Relaxed surfaces of VGeIr (F-43m)

Miller indices refer to the conventional cell with roughly a = 5.8 Å. A slab's termination, or an adsorbate's site, needn't be the most stable one. Unless it was free, the lattice is the bulk crystal's, which may come from another functional.

A (111) slab (5 Ge, 5 Ir and 5 V atoms), relaxed in r2SCAN with the first 5 atoms held:
15
Lattice="4.0991 0 0 -2.0496 3.55 0 0 0 29.6212" pbc="T T F"
V 0 2.367 12.3
Ge 0 0 13.974
Ir 0 2.367 14.811
V 2.05 1.183 15.647
Ge 0 2.367 17.321
Ge 0 2.367 7.524
Ir 2.05 1.183 8.188
V 0 0 8.922
Ge 2.05 1.183 10.652
Ir 0 0 11.482
Ir 2.05 1.183 18.175
V 0 0 18.977
Ge 2.05 1.183 20.713
Ir 0 0 21.5
V 0 2.367 22.188

A (110) slab (8 Ge, 8 Ir and 8 V atoms), relaxed in r2SCAN:
24
Lattice="4.0991 0 0 0 5.7971 0 0 0 28.907" pbc="T T F"
Ge 0 2.963 7.186
Ir 2.05 1.433 7.395
V 0 5.774 7.364
V 2.05 2.879 9.277
Ir 0 4.37 9.323
Ge 2.05 5.783 9.36
V 0 0 11.389
Ir 2.05 1.444 11.387
Ge 0 2.897 11.37
V 2.05 2.897 13.426
Ir 0 4.347 13.425
Ge 2.05 5.795 13.433
Ir 2.05 1.448 15.482
Ge 0 2.896 15.474
V 0 5.795 15.481
V 2.05 2.898 17.518
Ir 0 4.343 17.52
Ge 2.05 5.795 17.537
Ge 0 2.885 19.547
Ir 2.05 1.471 19.584
V 0 5.778 19.63
V 2.05 2.875 21.543
Ir 0 4.331 21.512
Ge 2.05 0.064 21.721

A (331) slab (20 Ge, 20 Ir and 20 V atoms), relaxed in r2SCAN with the first 22 atoms held:
60
Lattice="8.1983 0 0 2.0496 8.9339 0 0 0 27.8594" pbc="T T F"
Ge 2.05 7.053 11.935
Ge 6.149 7.053 11.935
Ir 4.099 5.642 12.267
Ir 8.198 5.642 12.267
V 2.05 4.232 12.6
V 6.149 4.232 12.6
Ge 2.05 1.411 13.265
Ge 6.149 1.411 13.265
Ir 0 0 13.597
Ir 4.099 0 13.597
V 4.099 7.523 13.93
V 8.198 7.523 13.93
Ge 4.099 4.702 14.595
Ge 8.198 4.702 14.595
Ir 2.05 3.291 14.927
Ir 6.149 3.291 14.927
V 4.099 1.881 15.26
V 8.198 1.881 15.26
Ge 2.05 7.993 15.925
Ge 6.149 7.993 15.925
Ir 4.099 6.583 16.257
Ir 8.198 6.583 16.257
Ge 2.021 5.912 8.157
Ge 6.182 5.891 8.167
Ir 8.206 4.494 8.431
Ir 4.097 4.657 8.437
V 2.107 3.185 8.632
V 6.096 3.177 8.629
V 8.198 1.747 8.969
Ge 2.13 0.443 9.106
Ge 6.07 0.443 9.089
Ir 2.043 7.99 9.581
Ir 6.155 7.955 9.613
V 4.081 6.62 9.895
V 8.215 6.596 9.855
Ge 4.102 3.722 10.679
Ge 8.198 3.761 10.731
Ir 2.035 2.326 10.925
Ir 6.165 2.321 10.922
V 4.099 0.932 11.235
V 8.2 0.894 11.312
V 2.05 5.178 16.602
V 6.148 5.187 16.646
Ge 6.149 2.349 17.244
Ge 2.051 2.4 17.271
Ir 4.093 0.983 17.557
Ir 8.209 0.986 17.562
V 4.089 8.495 17.903
V 8.213 8.501 17.902
Ge 4.169 5.632 18.656
Ge 8.123 5.656 18.667
Ir 6.158 4.153 18.86
Ir 2.036 4.293 18.945
V 4.058 2.811 19.176
V 8.238 2.8 19.202
Ge 8.215 0.229 20.003
Ir 4.17 7.694 20.035
Ir 8.144 7.727 20.039
Ge 4.086 0.405 20.125
V 2.057 6.345 20.212

A (210) slab (20 Ge, 20 Ir and 20 V atoms), relaxed in r2SCAN with the first 22 atoms held:
60
Lattice="7.0999 0 0 -2.3666 10.5839 0 0 0 27.5226" pbc="T T F"
V 4.733 1.058 11.817
Ge 5.917 3.704 11.817
V 0 6.35 11.817
Ge 1.183 8.996 11.817
Ir 3.55 3.175 12.465
Ir -1.183 8.467 12.465
Ge 0 0 13.113
V 1.183 2.646 13.113
Ge 2.367 5.292 13.113
V 3.55 7.938 13.113
Ir 0 4.763 13.761
Ir 2.367 10.055 13.761
Ge 3.55 1.588 14.409
V 4.733 4.234 14.409
Ge -1.183 6.88 14.409
V 0 9.526 14.409
Ir 1.183 1.058 15.058
Ir 3.55 6.35 15.058
V 5.917 0.529 15.706
Ge 0 3.175 15.706
V 1.183 5.821 15.706
Ge 2.367 8.467 15.706
Ir 6.005 2.018 7.496
Ge 0.076 9.689 7.765
V 3.645 1.523 8.038
Ge 4.772 4.043 8.053
Ir 2.413 3.595 8.65
Ir 4.895 9.092 8.708
Ge 1.253 5.757 9.031
V 2.317 8.419 9.103
V 0.025 3.193 9.21
Ge 5.924 0.431 9.283
V 0.08 7.892 9.611
Ir -1.13 5.283 9.869
Ir 1.176 10.565 9.896
V 3.556 4.778 10.466
Ge 4.691 7.369 10.473
V -1.221 10.113 10.532
Ge 2.361 2.097 10.554
Ir 2.343 6.88 11.135
Ir -0.012 1.597 11.196
Ir 4.731 2.639 16.344
Ir 0.042 7.922 16.38
V 2.353 2.139 17.038
Ge 3.53 4.694 17.025
V 4.832 7.41 17.008
Ge -1.197 10.027 16.967
Ir 3.528 9.531 17.618
Ir 1.131 4.269 17.656
V 2.328 6.898 17.915
Ge 4.571 1.006 18.263
V 5.917 3.747 18.302
V 1.164 8.937 18.411
Ge -0.013 6.378 18.57
Ir 4.718 5.934 18.791
Ir 2.218 0.521 18.866
V 6.962 0.046 19.47
Ge 1.038 2.574 19.507
Ge 3.703 8.106 19.716
Ir 5.803 2.118 20.029
